Relaxed structures: GaAs/Al0.6875Ga0.3125As0.3125P0.6875 on GaAs(001)

Each layer is strained to the substrate's lattice, and an alloy is one quasirandom cell.

A superlattice of the two layers (Al15As30Ga33P18), relaxed in r2SCAN:
96
Lattice="7.9917 0 0 0 7.9917 0 0 0 33.1157" pbc="T T T"
Ga 0.011 0.005 0.694
Ga 3.985 0.001 0.699
Ga 0.002 3.992 0.682
Ga 3.994 3.994 0.69
As 1.997 0.003 2.121
As 5.995 0.004 2.102
As 1.996 3.992 2.105
As 5.995 3.993 2.101
Ga 1.997 2.001 3.527
Ga 5.994 1.998 3.52
Ga 1.996 5.991 3.523
Ga 5.995 5.995 3.515
As 3.997 2 4.94
As 7.99 1.999 4.941
As 3.997 5.993 4.936
As 7.99 5.993 4.938
Ga 3.995 -0.001 6.355
Ga 7.991 0 6.356
Ga 3.996 3.997 6.357
Ga 7.99 3.996 6.358
As 1.997 0 7.773
As 5.993 0 7.773
As 1.998 3.996 7.773
As 5.993 3.996 7.773
Ga 1.997 1.998 9.192
Ga 5.993 1.999 9.189
Ga 1.997 5.994 9.192
Ga 5.993 5.993 9.189
As 3.997 1.999 10.606
As 7.989 2 10.605
As 3.997 5.993 10.606
As 7.989 5.992 10.606
Ga 4.001 0 12.02
Ga 7.987 0 12.018
Ga 3.997 3.997 12.024
Ga 7.99 3.996 12.025
As 1.997 0 13.421
As 5.995 0 13.445
As 1.999 3.997 13.439
As 5.992 3.996 13.446
Ga 1.998 1.988 14.843
Ga 1.997 6.004 14.844
Ga 5.993 1.999 14.867
Ga 5.996 5.994 14.866
As 0.012 1.986 16.27
As 3.984 1.993 16.271
As 0.012 6.007 16.276
As 3.985 5.998 16.275
Al 0.009 0.005 17.709
Ga 3.99 0.003 17.701
Ga 0.049 3.992 17.667
Al 3.948 3.991 17.676
P 1.999 0.002 19.039
P 5.995 0.001 19.016
P 1.996 3.995 19.041
As 5.996 3.995 19.028
Ga 5.997 1.948 20.385
Ga 1.996 1.997 20.371
Al 1.998 5.996 20.365
Al 5.995 6.044 20.381
P 3.999 1.984 21.694
P 7.99 1.983 21.715
P 3.998 6.007 21.683
P 7.991 6.01 21.69
Ga 4.038 3.996 22.986
Al 7.948 4.006 22.997
Al 0.002 7.981 23.041
Al 3.995 7.989 23.027
As 2.004 4.003 24.362
P 5.986 4.004 24.362
P 2.006 7.981 24.351
P 5.986 7.983 24.357
Al 2.002 1.944 25.695
Al 5.989 1.995 25.668
Al 2.044 6.045 25.733
Al 5.949 5.997 25.706
As 3.998 1.985 27.093
As 7.989 1.978 27.088
P 3.998 6.008 27.093
As 7.99 6.013 27.087
Al 3.953 4.036 28.444
Ga 0.046 3.996 28.475
Ga 4.003 7.952 28.493
Al 7.986 7.99 28.531
P 2.008 4.005 29.824
As 5.986 4.007 29.824
P 2.007 7.983 29.826
P 5.986 7.98 29.842
Ga 2.009 1.996 31.144
Ga 5.985 1.958 31.179
Al 1.999 5.996 31.159
Al 5.994 6.033 31.204
P 0.009 1.99 32.474
P 3.988 1.992 32.491
P 0.011 6.002 32.487
P 3.986 5.999 32.49
